Relaxed structures from a DFT study of interstitial H near the interface of HfO2/SiO2 on Si(110)

They can include metastable forms and reference structures, such as a clean host or a free molecule. Learned potentials proposed many of the starting structures, and made any amorphous part.

A periodic cell (H5Hf34O130Si122, charge -1), relaxed in r2SCAN:
291
Lattice="10.8885 0 0 0 11.549 0 -0.6497 0.8591 35.8661" pbc="T T T"
Si 2.385 5.836 0.199
Si 8.012 6.009 0.28
Si 1.157 7.892 0.345
Si 6.705 7.987 0.268
Si 2.51 9.845 0.316
Si 7.899 10.053 0.332
Si 6.756 3.972 0.376
Si 6.491 0.394 0.527
Si 2.583 2.13 0.485
Si 8.105 2.058 0.529
Si 1.225 0.223 0.606
Si 1.093 3.926 0.561
Si 3.921 5.963 2.1
Si 5.301 7.912 2.197
Si 5.356 4.074 2.305
Si 9.321 5.981 2.286
Si 10.704 7.914 2.304
Si 3.878 9.8 2.264
Si 9.316 9.859 2.276
Si 5.178 0.207 2.412
Si 9.421 2.105 2.442
Si 3.933 2.184 2.39
Si 10.748 0.178 2.482
Si 10.682 4.058 2.466
Si 2.586 5.992 4.13
Si 8.001 5.998 4.227
Si 1.18 7.896 4.225
Si 6.611 7.895 4.176
Si 2.561 9.798 4.231
Si 7.987 9.812 4.222
Si 1.241 0.191 4.326
Si 6.631 0.188 4.259
Si 7.973 2.123 4.281
Si 2.539 2.162 4.279
Si 1.202 4.093 4.32
Si 6.653 4.077 4.258
Si 3.906 5.987 6.111
Si 5.275 7.897 6.112
Si 5.273 0.204 6.168
Si 10.718 0.199 6.181
Si 3.927 2.142 6.171
Si 9.362 2.135 6.195
Si 5.277 4.07 6.159
Si 10.72 4.073 6.235
Si 9.356 5.994 6.155
Si 10.737 7.9 6.168
Si 3.929 9.818 6.155
Si 9.354 9.817 6.157
Si 1.223 0.2 8.05
Si 6.606 7.897 8.043
Si 6.627 0.212 8.088
Si 2.571 2.137 8.091
Si 7.996 2.139 8.122
Si 6.633 4.06 8.081
Si 2.576 5.973 8.085
Si 7.986 5.992 8.061
Si 1.224 7.912 8.081
Si 2.582 9.83 8.093
Si 7.971 9.817 8.079
Si 1.207 4.058 8.155
Si 9.41 6.006 9.925
Si 10.692 11.738 9.884
Si 3.893 2.146 10.04
Si 9.401 2.133 10.029
Si 5.309 4.037 10.026
Si 3.916 5.941 10.048
Si -0.143 7.929 9.986
Si 5.247 7.895 9.967
Si 9.345 9.826 9.993
Si 5.271 11.763 10.009
Si -0.164 4.083 10.084
Si 3.91 9.837 10.057
Si 6.858 4.031 11.826
Si 8.092 6.007 11.823
Si 6.704 7.886 11.791
Si 1.117 11.742 11.765
Si 2.36 2.18 11.86
Si 1.243 7.879 11.889
Si 6.671 11.782 11.891
Si 8.116 2.068 12.001
Si 2.544 5.952 12.001
Si 8.034 9.833 11.964
Si 2.518 9.856 11.992
Si 1.025 4.083 12.14
Si 5.366 4.109 13.54
Si 5.144 0.453 13.637
Si 3.821 2.354 13.607
Si 5.385 8.017 13.686
Si -0.123 11.723 13.721
Si 4.067 6.02 13.813
Si 9.287 6.012 13.829
Si -0.063 7.795 13.803
Si 4.099 9.934 13.765
Si 9.5 9.698 13.862
Si 9.231 1.91 14.131
Si 10.45 4.005 14.167
O 1.256 11.862 14.675
H 5.826 0.729 14.903
H 8.292 6.23 14.917
O 6.376 8.341 14.953
O 3.271 2.797 15.132
O 5.623 3.96 15.208
O 0.868 7.82 15.192
O 3.5 5.489 15.301
O 8.772 9.335 15.304
O 8.235 1.492 15.4
O 3.868 9.705 15.39
O 0.278 4.242 15.659
Si 4.097 4.042 15.856
Si 7.284 9.232 15.945
O 6.854 10.795 16.097
Si 1.268 11.55 16.252
O 0.443 10.165 16.396
Si 7.618 0.589 16.63
Si 0.938 8.634 16.582
Si 3.459 9.923 16.92
O 2.713 11.366 16.939
O 0.515 1.174 17.002
Si -0.112 4.519 17.198
O 2.428 8.694 17.214
O 9.42 5.404 17.338
O 4.047 3.928 17.439
O 7.191 8.491 17.355
O 6.531 1.416 17.524
O 8.803 11.659 17.626
O -0.048 8.023 17.674
O 10.428 3.184 18.033
O 1.081 5.276 17.989
O 4.554 9.938 18.107
Si 0.49 1.945 18.402
O 7.065 5.897 18.619
Si 8.653 5.769 18.695
O 1.951 2.326 19.001
Si 6.523 1.811 19.11
O 8.997 7.341 19.16
Hf 6.863 7.944 19.199
Si 10.494 8.013 19.235
O 7.322 3.177 19.322
Hf 3.669 3.729 19.364
Hf 9.132 11.145 19.494
O -0.096 1.022 19.632
Si 1.272 5.561 19.6
O 5.017 2.068 19.746
O 4.786 7.907 19.654
Si 4.25 9.486 19.663
O 2.856 5.592 19.835
O 7.736 9.636 19.863
O 7.273 0.621 19.965
O 0.611 7.003 19.984
O 10.401 9.458 19.955
O 9.015 4.994 20.07
O 2.755 9.823 20.118
O 0.594 4.38 20.461
O 5.044 4.795 20.495
Hf 7.019 4.56 20.717
O 5.264 10.111 20.752
O 6.734 6.728 21
Hf 1.634 1.47 21.072
O 3.013 2.973 21.138
Hf 4.513 6.651 21.433
O 9.054 11.303 21.523
Hf 6.939 10.771 21.619
O 3.203 12.045 21.784
Hf 10.12 4.681 21.916
Hf 4.61 2.132 21.998
O 6.415 3.077 22.039
O 3.106 7.977 21.998
O 0.747 11.209 21.974
O 9.582 7.434 22.082
Hf 2.513 10.009 22.139
Hf 10.021 9.435 22.221
O 8.097 5.034 22.52
O 7.836 9.2 22.562
O 5.685 12.03 22.594
O 9.476 2.892 22.662
O 1.038 2.174 22.816
O 3.428 5.587 22.796
Hf 7.766 7.128 22.817
O 0.971 8.793 22.936
O 0.559 5.545 22.98
O 5.636 7.415 23.085
Hf 10.162 0.895 23.226
Hf 1.804 6.989 23.453
O 3.771 2.912 23.718
Hf 7.604 2.94 23.739
O 3.813 10.031 23.737
O 8.261 1 23.878
O 9.811 10.497 23.869
O 6.007 4.705 24.428
Hf 4.038 4.848 24.55
Hf 4.914 8.512 24.616
O 6.332 10.139 24.556
Hf 5.011 11.697 24.554
O 6.069 1.914 24.736
Hf 1.926 2.309 24.743
O 8.361 6.755 24.75
O 3.356 7.15 24.814
O 0.206 1.151 24.997
O 3.161 0.775 25.224
O 2.086 4.298 25.256
O 0.696 6.83 25.337
Hf 8.314 10.554 25.405
O 7.985 3.54 25.634
Hf 7.167 5.454 26.025
O 5.884 7.09 25.976
O 9.785 9.254 25.996
Hf 9.822 7.371 26.122
O 8.896 12.045 26.485
O 3.897 5.435 26.625
O 4.547 9.255 26.568
O 5.372 11.835 26.571
Hf 6.456 2.349 26.716
Hf 1.764 5.709 26.802
O 1.604 2.063 26.857
O 7.407 9.786 27.009
O 4.412 2.601 27.074
Hf -0.076 12.077 27.06
O 8.595 6.159 27.332
Hf 3.302 0.813 27.376
O 6.232 4.29 27.392
Hf 4.478 7.337 27.445
O 1.742 10.865 27.357
O 0.156 4.672 27.547
O 2.472 7.587 27.584
Hf 5.773 10.203 27.897
O -0.087 7.41 27.967
Hf 1.129 9.066 28.273
Hf 4.395 4.129 28.441
O 6.782 1.71 28.521
O -0.38 1.755 28.511
O 2.471 4.615 28.464
O -0.503 10.46 28.48
Hf 1.073 3.07 28.672
O 5.42 8.49 28.895
O 4.351 11.431 28.86
Hf 9.783 5.662 28.971
O 4.894 6.046 29.006
O 2.753 1.963 29.17
O 7.996 11.305 29.562
O 8.298 4.566 29.713
Si 9.456 10.648 29.809
Si 7.192 1.124 29.964
O 0.227 4.351 30.12
O 1.638 8.87 30.096
O 4.733 3.356 30.314
O 9.124 9.177 30.3
H 2.519 11.272 30.457
Hf 3.915 0.944 30.606
O 9.748 6.749 30.629
Hf 5.358 7.209 30.607
O 8.207 2.14 30.695
O 5.914 0.745 30.849
O 10.327 11.466 30.889
Si 8.155 3.713 31.076
O 7.223 7.498 31.069
Si 8.776 7.896 31.19
O 3.991 8.419 31.279
Si 2.409 8.531 31.492
O 0.457 2.295 31.597
Si 0.071 3.88 31.68
Si 5.196 4.089 31.71
O 4.814 5.64 31.724
O 6.802 3.987 31.908
O 1.822 7.094 31.983
Si -0.194 0.881 32.111
O 9.407 4.036 32.088
O 3.491 12.009 32.512
O 1.106 4.661 32.651
O 9.03 8.336 32.735
O 2.134 9.588 32.667
O 4.43 3.201 32.846
O 9.331 1.146 32.949
O 0.891 11.779 33.097
Si 1.296 6.191 33.19
Si 2.364 11.103 33.195
O -0.177 6.604 33.699
Si 9.585 7.678 34.076
Si 4.337 3.087 34.448
Si 8.985 1.168 34.509
O 2.269 6.372 34.506
O 2.713 10.922 34.796
O 8.161 2.506 34.942
O 2.791 3.069 34.94
O 8.409 6.903 34.879
O 8.188 11.349 34.904
O 5.031 1.728 35.022
O 5.07 4.435 35.018
H 5.141 8.812 34.953
O 10.252 8.829 35.009
O -0.499 1.255 35.267
H -0.506 4.611 35.292

A periodic cell (H5Hf34O130Si122, charge +1), relaxed in r2SCAN:
291
Lattice="10.8885 0 0 0 11.549 0 -0.6497 0.8591 35.8661" pbc="T T T"
Si 2.391 5.882 0.174
Si 6.716 7.973 0.246
Si 6.744 3.967 0.344
Si 8.018 5.988 0.298
Si 1.153 7.932 0.305
Si 2.535 9.878 0.261
Si 7.891 10.05 0.306
Si 2.574 2.155 0.445
Si 1.218 0.246 0.542
Si 6.48 0.388 0.491
Si 8.09 2.055 0.489
Si 1.097 3.963 0.513
Si 3.916 5.975 2.077
Si 5.297 7.916 2.168
Si 3.879 9.81 2.225
Si 9.312 9.867 2.246
Si 5.338 4.075 2.265
Si 9.325 5.989 2.286
Si 10.705 7.93 2.273
Si 5.173 0.218 2.378
Si 10.756 0.181 2.436
Si 9.424 2.108 2.393
Si 3.915 2.188 2.357
Si 10.685 4.065 2.425
Si 2.577 5.996 4.108
Si 6.628 0.197 4.227
Si 7.977 2.128 4.243
Si 6.649 4.079 4.219
Si 7.995 6.004 4.216
Si 1.177 7.903 4.199
Si 6.609 7.904 4.151
Si 2.558 9.803 4.198
Si 7.983 9.82 4.196
Si 1.235 0.194 4.294
Si 2.532 2.165 4.256
Si 1.196 4.095 4.291
Si 5.271 0.208 6.141
Si 3.924 2.144 6.148
Si 5.275 4.07 6.13
Si 3.904 5.988 6.088
Si 9.351 5.996 6.142
Si 5.271 7.9 6.09
Si 10.731 7.903 6.145
Si 3.926 9.822 6.126
Si 9.349 9.82 6.134
Si 10.713 0.201 6.154
Si 9.358 2.138 6.168
Si 10.715 4.076 6.21
Si 1.218 0.201 8.027
Si 7.981 5.992 8.048
Si 6.602 7.897 8.025
Si 6.624 0.213 8.063
Si 2.566 2.138 8.07
Si 7.993 2.139 8.099
Si 1.202 4.058 8.134
Si 6.63 4.06 8.058
Si 2.571 5.972 8.064
Si 1.221 7.911 8.06
Si 2.577 9.831 8.067
Si 7.967 9.817 8.058
Si 9.406 6.004 9.914
Si 10.689 11.736 9.867
Si 3.887 2.145 10.022
Si 9.397 2.131 10.012
Si 5.304 4.035 10.006
Si 3.911 5.938 10.031
Si -0.145 7.926 9.97
Si 5.242 7.892 9.951
Si 3.907 9.834 10.034
Si 9.342 9.823 9.974
Si 5.265 11.761 9.984
Si -0.169 4.08 10.069
Si 6.849 4.027 11.813
Si 8.085 6.001 11.812
Si 6.696 7.881 11.782
Si 1.117 11.739 11.75
Si 2.361 2.176 11.851
Si 1.239 7.876 11.879
Si 8.026 9.828 11.943
Si 6.666 11.778 11.865
Si 8.109 2.064 11.986
Si 2.539 5.947 11.988
Si 2.517 9.852 11.974
Si 1.023 4.077 12.128
Si 5.363 4.101 13.536
Si 5.147 0.445 13.62
Si 3.82 2.345 13.604
Si 5.373 8.007 13.68
Si -0.129 11.713 13.705
Si 4.059 6.01 13.806
Si 9.28 6.002 13.82
Si -0.074 7.787 13.791
Si 9.49 9.691 13.841
Si 4.094 9.929 13.753
Si 9.229 1.901 14.119
Si 10.447 3.997 14.163
O 1.242 11.845 14.677
H 5.855 0.72 14.873
H 8.29 6.222 14.913
O 6.353 8.325 14.963
O 3.27 2.783 15.137
O 5.621 3.955 15.21
O 0.841 7.809 15.196
O 3.491 5.481 15.3
O 8.756 9.339 15.289
O 8.244 1.472 15.405
O 3.85 9.715 15.383
O 0.27 4.232 15.669
Si 4.092 4.035 15.845
Si 7.273 9.224 15.93
O 6.836 10.78 16.117
Si 1.246 11.535 16.25
O 0.418 10.153 16.412
Si 7.609 0.577 16.621
Si 0.92 8.623 16.58
Si 3.439 9.916 16.908
O 0.489 1.157 17.006
O 2.686 11.355 16.955
Si -0.109 4.506 17.205
O 2.414 8.682 17.209
O 4.037 3.926 17.441
O 9.43 5.401 17.366
O 7.195 8.483 17.353
O 6.526 1.41 17.524
O 8.779 11.643 17.646
O -0.053 8.012 17.692
O 1.089 5.247 18.018
O 10.42 3.179 18.054
O 4.529 9.926 18.111
Si 0.469 1.927 18.4
O 7.062 5.869 18.649
Si 8.654 5.752 18.717
O 1.932 2.304 19.013
Si 6.513 1.794 19.103
O 8.982 7.328 19.184
Hf 6.856 7.926 19.172
Si 10.482 8.003 19.245
O 7.313 3.153 19.348
Hf 3.637 3.713 19.344
Hf 9.118 11.132 19.496
O -0.113 1.009 19.645
Si 1.262 5.555 19.622
O 5 2.052 19.745
O 4.774 7.898 19.666
Si 4.22 9.474 19.656
O 2.85 5.593 19.872
O 7.704 9.616 19.89
O 7.251 0.604 19.976
O 0.591 6.991 20.009
O 10.373 9.443 19.982
O 9.007 4.98 20.101
O 2.718 9.775 20.126
O 0.594 4.374 20.498
O 5.024 4.756 20.504
Hf 7.004 4.541 20.726
O 5.207 10.117 20.765
O 6.695 6.704 21.018
Hf 1.609 1.458 21.064
O 2.989 2.951 21.144
Hf 4.483 6.618 21.391
O 9.03 11.286 21.545
Hf 6.907 10.747 21.599
O 3.175 12.017 21.774
Hf 4.597 2.087 21.943
Hf 10.103 4.657 21.933
O 3.092 7.952 22.037
O 0.718 11.19 22
O 6.393 3.047 22.065
O 9.543 7.435 22.097
Hf 2.481 9.986 22.129
Hf 9.986 9.422 22.238
O 8.078 5.011 22.54
O 7.782 9.197 22.604
O 5.663 12.006 22.633
O 9.446 2.862 22.685
O 1.011 2.152 22.826
O 3.406 5.563 22.803
Hf 7.731 7.11 22.811
O 0.52 5.55 23.015
O 0.942 8.771 22.953
O 5.602 7.379 23.105
Hf 10.13 0.864 23.224
Hf 1.79 6.976 23.46
O 3.775 2.86 23.719
Hf 7.587 2.906 23.745
O 3.785 10.021 23.751
O 8.233 0.968 23.906
O 9.774 10.478 23.909
O 6.003 4.668 24.448
Hf 4.034 4.788 24.505
Hf 4.876 8.489 24.59
O 6.279 10.129 24.647
Hf 4.954 11.682 24.562
Hf 1.896 2.281 24.722
O 6.068 1.859 24.836
O 8.345 6.725 24.763
O 3.33 7.121 24.867
O 0.177 1.141 25.016
O 2.09 4.263 25.25
O 3.113 0.768 25.255
O 0.679 6.817 25.384
Hf 8.257 10.554 25.42
O 7.994 3.51 25.646
Hf 7.166 5.435 26.011
O 5.884 7.079 26
O 9.685 9.239 26.039
Hf 9.789 7.355 26.13
O 8.844 12.058 26.504
O 3.919 5.385 26.633
O 4.5 9.209 26.586
O 5.208 11.769 26.633
Hf 6.527 2.307 26.753
Hf 1.763 5.652 26.765
O 1.598 2.06 26.885
Hf -0.126 12.083 27.048
O 7.342 9.864 27.123
O 4.447 2.535 27.203
O 8.587 6.145 27.338
Hf 3.241 0.807 27.406
O 6.284 4.224 27.412
Hf 4.439 7.324 27.409
O 1.739 10.825 27.357
O 0.153 4.693 27.564
O 2.426 7.521 27.596
Hf 5.667 10.223 27.907
O -0.156 7.473 28.021
Hf 1.141 9.047 28.247
Hf 4.422 4.158 28.378
O 6.823 1.482 28.511
O -0.433 1.78 28.482
O 2.483 4.568 28.468
O -0.473 10.474 28.494
Hf 1.047 3.059 28.699
O 5.053 6.047 28.949
Hf 9.79 5.694 28.974
O 5.142 8.546 29.002
O 4.27 11.453 29.037
O 2.635 1.86 29.271
O 8.256 4.671 29.738
O 8.103 11.263 29.811
Si 9.595 10.664 29.888
Si 7.322 1.124 29.995
O 1.927 8.982 30.04
O 0.202 4.356 30.124
O 4.714 3.324 30.294
O 9.43 9.186 30.439
Hf 5.462 7.194 30.512
Hf 4.109 1.173 30.595
O 8.316 2.227 30.605
O 9.808 6.724 30.682
O 7.301 7.589 30.83
O 6.028 0.91 30.936
O -0.347 11.527 30.867
Si 8.172 3.771 31.07
Si 8.858 7.901 31.198
Si 2.344 8.528 31.512
O 4.062 8.446 31.607
O 0.464 2.35 31.654
Si 0.062 3.926 31.699
Si 5.196 4.084 31.695
O 4.847 5.651 31.651
O 6.792 3.954 31.888
O 1.845 7.056 31.884
Si -0.186 0.938 32.141
O 9.398 4.093 32.107
O 3.312 11.769 32.127
H 4.312 8.556 32.539
O 1.122 4.692 32.646
O 1.99 9.544 32.682
O 4.404 3.153 32.784
O 8.858 8.266 32.772
O 9.291 1.122 32.899
Si 1.295 6.22 33.17
Si 2.292 11.077 33.17
O 0.88 11.834 33.152
O -0.175 6.682 33.593
Si 9.556 7.675 34.09
Si 4.34 3.09 34.423
O 2.282 6.467 34.446
Si 8.947 1.168 34.477
O 2.779 10.939 34.712
O 8.12 2.509 34.878
O 2.794 3.092 34.892
O 5.103 4.441 34.921
O 8.461 6.839 34.924
H 5.165 8.785 34.907
O 8.163 11.342 34.855
O 5.023 1.715 34.96
O 10.24 8.856 34.961
O -0.531 1.277 35.217
H -0.487 4.657 35.227

A periodic cell (H5Hf34O130Si122, charge +1), relaxed in r2SCAN:
291
Lattice="10.8885 0 0 0 11.549 0 -0.6497 0.8591 35.8661" pbc="T T T"
Si 2.421 5.816 0.168
Si 6.738 7.918 0.233
Si 6.793 3.897 0.294
Si 8.046 5.941 0.262
Si 1.177 7.855 0.339
Si 2.565 9.784 0.339
Si 7.933 9.983 0.279
Si 2.597 2.09 0.44
Si 6.531 0.327 0.46
Si 8.154 1.988 0.476
Si 1.121 3.901 0.504
Si 1.273 0.16 0.58
Si 3.956 5.916 2.065
Si 5.384 4.014 2.231
Si 5.35 7.849 2.174
Si 3.952 9.746 2.247
Si 9.339 9.816 2.234
Si 3.949 2.134 2.346
Si 9.34 5.931 2.269
Si 10.719 7.87 2.286
Si 10.768 0.139 2.438
Si 5.223 0.173 2.358
Si 9.438 2.066 2.409
Si 10.711 4.015 2.42
Si 2.611 5.946 4.098
Si 6.657 0.152 4.224
Si 2.564 2.12 4.247
Si 6.669 4.031 4.208
Si 8.025 5.949 4.211
Si 6.645 7.85 4.158
Si 1.208 7.854 4.199
Si 2.589 9.758 4.195
Si 8.011 9.774 4.188
Si 1.263 0.15 4.287
Si 7.999 2.085 4.257
Si 1.224 4.049 4.284
Si 5.294 0.168 6.135
Si 3.947 2.104 6.145
Si 5.297 4.031 6.122
Si 3.928 5.948 6.085
Si 9.38 5.953 6.137
Si 5.296 7.86 6.088
Si 10.759 7.862 6.143
Si 3.95 9.782 6.128
Si 9.376 9.78 6.127
Si 10.741 0.161 6.15
Si 9.386 2.098 6.174
Si 10.745 4.034 6.208
Si 8.004 5.959 8.041
Si 6.624 7.864 8.024
Si 1.24 11.717 8.026
Si 2.588 2.104 8.068
Si 8.015 2.106 8.101
Si 1.226 4.025 8.134
Si 6.651 4.027 8.053
Si 2.593 5.94 8.061
Si 1.242 7.878 8.062
Si 2.599 9.797 8.068
Si 7.99 9.783 8.052
Si 6.647 11.728 8.058
Si 9.425 5.978 9.911
Si 10.708 11.71 9.865
Si 3.907 2.119 10.02
Si 9.416 2.106 10.013
Si 5.323 4.01 10.002
Si 3.929 5.913 10.029
Si -0.126 7.9 9.972
Si 5.261 7.867 9.951
Si 3.924 9.808 10.036
Si 9.362 9.797 9.971
Si 5.284 11.735 9.978
Si -0.149 4.055 10.068
Si 2.377 2.158 11.849
Si 6.864 4.008 11.811
Si 8.1 5.983 11.806
Si 6.712 7.863 11.783
Si 1.131 11.721 11.752
Si 1.253 7.857 11.885
Si 8.043 9.809 11.94
Si 6.682 11.758 11.859
Si 8.123 2.046 11.984
Si 2.556 5.929 11.987
Si 2.531 9.834 11.976
Si 1.039 4.059 12.13
Si 5.379 4.087 13.538
Si 5.161 0.431 13.611
Si 3.835 2.332 13.602
Si 5.388 7.998 13.682
Si -0.122 11.709 13.705
Si 4.077 5.997 13.803
Si 9.291 5.993 13.816
Si -0.064 7.78 13.799
Si 9.501 9.685 13.844
Si 4.106 9.918 13.755
Si 9.234 1.895 14.122
Si 10.455 3.99 14.164
O 1.246 11.853 14.676
H 5.876 0.709 14.859
H 8.294 6.21 14.903
O 6.367 8.328 14.962
O 3.282 2.77 15.133
O 5.631 3.941 15.212
O 0.844 7.806 15.208
O 3.503 5.468 15.294
O 8.762 9.345 15.291
O 8.245 1.478 15.407
O 3.864 9.71 15.386
O 0.264 4.237 15.674
Si 4.101 4.023 15.845
Si 7.279 9.233 15.932
O 6.84 10.789 16.119
Si 1.251 11.543 16.25
O 0.425 10.16 16.408
Si 7.606 0.589 16.627
Si 0.924 8.63 16.588
Si 3.446 9.924 16.909
O 2.695 11.364 16.944
O 0.495 1.163 17.01
Si -0.125 4.515 17.207
O 2.419 8.692 17.213
O 4.038 3.923 17.44
O 9.412 5.409 17.366
O 7.194 8.497 17.356
O 6.521 1.424 17.528
O -0.051 8.028 17.702
O 8.776 11.659 17.652
O 1.068 5.259 18.022
O 10.407 3.183 18.05
O 4.531 9.943 18.115
Si 0.464 1.938 18.401
Si 8.64 5.771 18.716
O 7.047 5.891 18.652
O 1.923 2.325 19.017
Si 6.498 1.814 19.108
O 8.971 7.347 19.18
Hf 6.842 7.949 19.177
Hf 3.631 3.73 19.346
Si 10.472 8.019 19.253
O 7.296 3.175 19.352
Hf 9.108 11.151 19.504
O -0.121 1.025 19.648
Si 1.245 5.564 19.626
O 4.759 7.924 19.671
Si 4.21 9.501 19.662
O 4.988 2.071 19.755
O 2.833 5.607 19.867
O 7.694 9.634 19.901
O 7.24 0.625 19.979
O 0.573 6.999 20.018
O 10.364 9.461 19.985
O 8.992 5 20.101
O 2.709 9.815 20.124
O 0.578 4.38 20.501
O 5.009 4.784 20.508
Hf 6.987 4.565 20.729
O 5.196 10.142 20.772
O 6.679 6.732 21.018
Hf 1.593 1.494 21.073
O 2.978 2.982 21.148
Hf 4.461 6.647 21.397
O 9.018 11.316 21.549
Hf 6.89 10.78 21.607
O 3.159 12.052 21.786
Hf 10.082 4.67 21.933
Hf 4.575 2.123 21.97
O 3.069 7.983 22.026
O 0.706 11.228 22.003
O 6.376 3.074 22.071
O 9.522 7.474 22.093
Hf 2.468 10.02 22.131
Hf 9.971 9.455 22.238
O 8.062 5.041 22.542
O 7.77 9.239 22.624
O 5.641 12.032 22.643
O 9.423 2.881 22.692
O 0.995 2.189 22.839
O 3.371 5.593 22.797
Hf 7.711 7.148 22.803
O 0.925 8.806 22.949
O 0.489 5.575 23.011
O 5.579 7.421 23.104
Hf 10.121 0.895 23.233
Hf 1.759 7.006 23.451
O 3.735 2.904 23.733
Hf 7.563 2.924 23.752
O 3.761 10.052 23.76
O 8.214 0.988 23.914
O 9.778 10.513 23.909
O 5.95 4.713 24.445
Hf 3.985 4.849 24.52
Hf 4.848 8.513 24.604
Hf 4.942 11.704 24.578
Hf 1.879 2.321 24.741
O 6.257 10.157 24.654
O 6.029 1.9 24.82
O 8.306 6.763 24.752
O 3.303 7.15 24.841
O 0.165 1.175 25.027
O 3.1 0.8 25.28
O 2.054 4.297 25.276
O 0.656 6.834 25.376
Hf 8.253 10.574 25.399
O 7.934 3.55 25.652
Hf 7.12 5.485 25.994
O 5.835 7.121 26.01
O 9.685 9.251 26.016
Hf 9.763 7.37 26.114
O 8.845 12.057 26.498
O 4.471 9.268 26.601
O 3.865 5.445 26.656
O 5.222 11.837 26.656
Hf 6.439 2.38 26.75
Hf 1.709 5.685 26.8
O 1.576 2.083 26.919
O 7.344 9.865 27.093
Hf -0.139 12.099 27.054
O 4.386 2.586 27.235
O 8.538 6.18 27.325
Hf 3.216 0.834 27.41
O 6.213 4.315 27.403
O 1.722 10.865 27.397
Hf 4.418 7.38 27.456
O 0.1 4.691 27.571
O 2.404 7.563 27.605
Hf 5.693 10.24 27.902
O -0.173 7.45 27.998
Hf 1.087 9.057 28.246
Hf 4.378 4.247 28.392
O 6.828 1.666 28.528
O -0.472 1.784 28.497
O 2.427 4.562 28.475
O 10.353 10.459 28.461
Hf 0.986 3.079 28.738
Hf 9.719 5.724 28.967
O 5.25 8.571 28.978
O 4.868 6.121 29.05
O 4.3 11.524 29.06
O 2.582 1.847 29.331
O 8.216 4.641 29.725
O 8.053 11.333 29.71
Si 9.51 10.652 29.836
Si 7.317 1.196 29.976
O 0.173 4.464 30.119
O 1.708 8.969 30.068
O 4.684 3.327 30.287
O 9.19 9.203 30.374
Hf 4.109 1.242 30.568
O 8.32 2.226 30.68
O 9.654 6.764 30.659
Hf 5.283 7.289 30.657
O -0.394 11.463 30.835
O 6.01 0.957 30.911
O 7.143 7.614 31.044
Si 8.143 3.787 31.084
Si 8.721 7.933 31.227
O 0.393 2.387 31.456
Si 2.329 8.471 31.482
O 3.946 8.55 31.462
Si 0.024 3.968 31.666
Si 5.161 4.078 31.704
O 4.77 5.622 31.711
O 6.756 3.951 31.896
O 1.851 6.979 31.854
Si -0.138 0.952 32.02
H 4.109 10.552 31.996
O 9.372 4.127 32.114
O 3.552 11.348 32.153
O 4.388 3.047 32.748
O 1.106 4.638 32.659
O 1.799 9.452 32.669
O 8.926 8.335 32.781
O 9.414 1.081 32.902
O 1.151 12.008 32.88
Si 1.313 6.181 33.155
Si 2.246 10.9 33.186
O -0.154 6.662 33.581
Si 9.595 7.675 34.076
Si 4.363 3.006 34.402
O 2.294 6.404 34.441
Si 9.062 1.06 34.478
O 2.71 10.846 34.716
O 8.197 11.274 34.818
O 5.059 1.631 34.923
O 8.309 2.425 34.935
O 2.824 3.009 34.889
O 5.146 4.351 34.876
O 8.491 6.829 34.895
H 5.17 8.747 34.917
O -0.6 8.828 34.981
O -0.384 1.004 35.161
H -0.462 4.61 35.217
